Relaxed surfaces of TiPt6In2 (P-3m1)

Miller indices refer to the conventional cell with roughly a = 5.6 Å, c = 11.2 Å. A slab's termination, or an adsorbate's site, needn't be the most stable one. Unless it was free, the lattice is the bulk crystal's, which may come from another functional.

A (0001) slab (4 In, 12 Pt and 2 Ti atoms), relaxed in RPBE with the first 4 atoms held:
18
Lattice="5.6567 0 0 -2.8283 4.8988 0 0 0 24.0928" pbc="T T F"
Ti 2.828 1.633 12.005
Pt 0 1.656 12.082
Pt -1.394 4.071 12.082
Pt 1.394 4.071 12.082
In 2.828 1.633 7.307
In 0 3.266 7.379
In 0 0 9.623
Pt 2.828 0.009 9.717
Pt 1.422 2.445 9.717
Pt 4.235 2.445 9.717
Pt 1.431 0.826 14.269
Pt 4.226 0.826 14.269
Pt 2.828 3.247 14.269
Ti 0 3.266 14.429
Pt -1.386 2.466 16.554
Pt 1.386 2.466 16.554
Pt 0 4.866 16.554
In 0 0 17.026

A (0001) slab with H added as an adsorbate (1 H, 12 In, 36 Pt and 6 Ti atoms), relaxed in RPBE with the first 30 atoms held:
55
Lattice="0 9.7976 0 -8.485 4.8988 0 0 0 24.0928" pbc="T T F"
In -2.828 1.633 6.057
In -5.657 3.266 6.129
In 0 3.266 6.129
In -5.657 6.532 6.057
In 0 6.532 6.057
In -2.828 8.165 6.129
In 0 0 8.373
In -2.828 4.899 8.373
In -5.657 9.798 8.373
Pt -4.235 2.445 8.467
Pt -1.422 2.445 8.467
Pt -5.657 4.908 8.467
Pt 0 4.908 8.467
Pt -7.063 7.344 8.467
Pt -4.25 7.344 8.467
Pt -1.406 7.344 8.467
Pt -2.828 9.807 8.467
Pt -7.079 12.242 8.467
Ti -2.828 1.633 10.755
Pt 0 1.656 10.832
Pt -7.051 4.071 10.832
Pt -4.262 4.071 10.832
Pt -1.394 4.071 10.832
Ti -5.657 6.532 10.755
Ti 0 6.532 10.755
Pt -2.828 6.555 10.832
Pt -7.091 8.97 10.832
Pt -4.223 8.97 10.832
Pt -1.434 8.97 10.832
Pt -5.657 11.453 10.832
Pt -1.433 0.827 13.017
Pt -2.834 3.246 13.024
Pt -7.052 5.721 13.023
Pt -4.263 5.721 13.023
Pt -1.396 5.726 13.017
Pt -5.657 8.144 13.017
Pt -7.086 10.629 13.023
Pt -4.229 10.629 13.024
Pt -8.48 13.044 13.023
Ti -5.657 3.266 13.148
Ti 0 3.266 13.171
Ti -2.829 8.165 13.171
Pt -4.262 2.461 15.34
Pt -1.388 2.472 15.305
Pt -5.657 4.878 15.336
Pt -7.104 7.359 15.305
Pt -4.209 7.359 15.305
Pt -1.44 7.372 15.305
Pt -8.478 9.763 15.305
Pt -2.835 9.764 15.305
Pt -7.053 12.258 15.336
In -0.026 0.015 15.741
In -2.802 4.914 15.74
In -5.657 9.767 15.74
H -5.644 3.259 16.326

A (0001) slab with H added as an adsorbate (1 H, 12 In, 36 Pt and 6 Ti atoms), relaxed in RPBE with the first 30 atoms held:
55
Lattice="0 9.7976 0 -8.485 4.8988 0 0 0 24.0928" pbc="T T F"
In -2.828 1.633 6.057
In -5.657 3.266 6.129
In 0 3.266 6.129
In -5.657 6.532 6.057
In 0 6.532 6.057
In -2.828 8.165 6.129
In 0 0 8.373
In -2.828 4.899 8.373
In -5.657 9.798 8.373
Pt -4.235 2.445 8.467
Pt -1.422 2.445 8.467
Pt -5.657 4.908 8.467
Pt 0 4.908 8.467
Pt -7.063 7.344 8.467
Pt -4.25 7.344 8.467
Pt -1.406 7.344 8.467
Pt -2.828 9.807 8.467
Pt -7.079 12.242 8.467
Ti -2.828 1.633 10.755
Pt 0 1.656 10.832
Pt -7.051 4.071 10.832
Pt -4.262 4.071 10.832
Pt -1.394 4.071 10.832
Ti -5.657 6.532 10.755
Ti 0 6.532 10.755
Pt -2.828 6.555 10.832
Pt -7.091 8.97 10.832
Pt -4.223 8.97 10.832
Pt -1.434 8.97 10.832
Pt -5.657 11.453 10.832
Pt -2.836 3.251 13.022
Pt -4.275 5.734 13.016
Pt -1.405 5.729 13.022
Pt -7.074 5.753 13.041
Pt -5.691 8.149 13.041
Pt -7.086 10.627 13.015
Pt -4.224 10.617 13.017
Pt -1.432 10.62 13.015
Pt -8.479 13.046 13.017
Ti -0.004 3.269 13.142
Ti -5.66 3.27 13.168
Ti -2.833 8.165 13.168
Pt -1.381 2.467 15.278
Pt -5.644 4.848 15.304
Pt -4.191 7.363 15.304
Pt -1.423 7.357 15.303
Pt -8.482 9.76 15.279
Pt -2.803 9.759 15.304
Pt -7.025 12.245 15.304
Pt -4.255 12.251 15.302
Pt -7.062 7.343 15.412
In -5.623 9.794 15.735
In -8.465 14.669 15.735
In -2.834 4.902 15.758
H -7.481 7.588 16.926

A (0001) slab with CO added as an adsorbate (1 C, 12 In, 1 O, 36 Pt and 6 Ti atoms), relaxed in RPBE with the first 30 atoms held:
56
Lattice="0 9.7976 0 -8.485 4.8988 0 0 0 24.0928" pbc="T T F"
In -2.828 1.633 6.057
In -5.657 3.266 6.129
In 0 3.266 6.129
In -5.657 6.532 6.057
In 0 6.532 6.057
In -2.828 8.165 6.129
In 0 0 8.373
In -2.828 4.899 8.373
In -5.657 9.798 8.373
Pt -4.235 2.445 8.467
Pt -1.422 2.445 8.467
Pt -5.657 4.908 8.467
Pt 0 4.908 8.467
Pt -7.063 7.344 8.467
Pt -4.25 7.344 8.467
Pt -1.406 7.344 8.467
Pt -2.828 9.807 8.467
Pt -7.079 12.242 8.467
Ti -2.828 1.633 10.755
Pt 0 1.656 10.832
Pt -7.051 4.071 10.832
Pt -4.262 4.071 10.832
Pt -1.394 4.071 10.832
Ti -5.657 6.532 10.755
Ti 0 6.532 10.755
Pt -2.828 6.555 10.832
Pt -7.091 8.97 10.832
Pt -4.223 8.97 10.832
Pt -1.434 8.97 10.832
Pt -5.657 11.453 10.832
Pt -1.437 0.829 13.021
Pt -2.841 3.249 13.028
Pt -7.05 5.712 13.028
Pt -4.264 5.712 13.028
Pt -1.392 5.728 13.021
Pt -5.657 8.139 13.021
Pt -7.079 10.634 13.028
Pt -4.235 10.634 13.029
Pt -8.472 13.047 13.028
Ti -5.657 3.266 13.097
Ti 0 3.266 13.165
Ti -2.828 8.165 13.165
Pt -1.401 2.494 15.311
Pt -7.116 7.337 15.311
Pt -4.197 7.337 15.311
Pt -1.427 7.393 15.311
Pt -8.453 9.764 15.311
Pt -2.861 9.764 15.311
Pt -4.269 2.465 15.364
Pt -5.657 4.868 15.364
Pt -7.044 12.262 15.363
In -0.075 0.043 15.733
In -2.753 4.942 15.733
In -5.657 9.711 15.733
C -5.656 3.266 16.772
O -5.656 3.266 17.968

A (0001) slab with CO added as an adsorbate (1 C, 12 In, 1 O, 36 Pt and 6 Ti atoms), relaxed in RPBE with the first 30 atoms held:
56
Lattice="0 9.7976 0 -8.485 4.8988 0 0 0 24.0928" pbc="T T F"
In -2.828 1.633 6.057
In -5.657 3.266 6.129
In 0 3.266 6.129
In -5.657 6.532 6.057
In 0 6.532 6.057
In -2.828 8.165 6.129
In 0 0 8.373
In -2.828 4.899 8.373
In -5.657 9.798 8.373
Pt -4.235 2.445 8.467
Pt -1.422 2.445 8.467
Pt -5.657 4.908 8.467
Pt 0 4.908 8.467
Pt -7.063 7.344 8.467
Pt -4.25 7.344 8.467
Pt -1.406 7.344 8.467
Pt -2.828 9.807 8.467
Pt -7.079 12.242 8.467
Ti -2.828 1.633 10.755
Pt 0 1.656 10.832
Pt -7.051 4.071 10.832
Pt -4.262 4.071 10.832
Pt -1.394 4.071 10.832
Ti -5.657 6.532 10.755
Ti 0 6.532 10.755
Pt -2.828 6.555 10.832
Pt -7.091 8.97 10.832
Pt -4.223 8.97 10.832
Pt -1.434 8.97 10.832
Pt -5.657 11.453 10.832
Pt -2.828 3.216 13.008
Pt -7.056 5.734 13.01
Pt -4.259 5.717 13.016
Pt -1.398 5.717 13.016
Pt -5.664 8.145 13.009
Pt -7.086 10.633 13.009
Pt -8.478 13.044 13.009
Ti -2.828 8.146 13.103
Pt -4.204 10.567 13.09
Pt -1.452 10.567 13.091
Ti -5.65 3.269 13.165
Ti -0.007 3.268 13.165
Pt -4.285 2.532 15.304
Pt -1.372 2.533 15.306
Pt -5.641 4.915 15.295
Pt -0.015 4.915 15.294
Pt -7.09 7.411 15.3
Pt -4.207 7.406 15.257
Pt -1.45 7.405 15.257
Pt -7.052 12.31 15.3
Pt -2.827 9.903 15.601
In -8.422 4.952 15.663
In -5.719 9.851 15.659
In -2.829 4.93 15.757
C -2.835 9.823 17.47
O -2.84 9.774 18.628
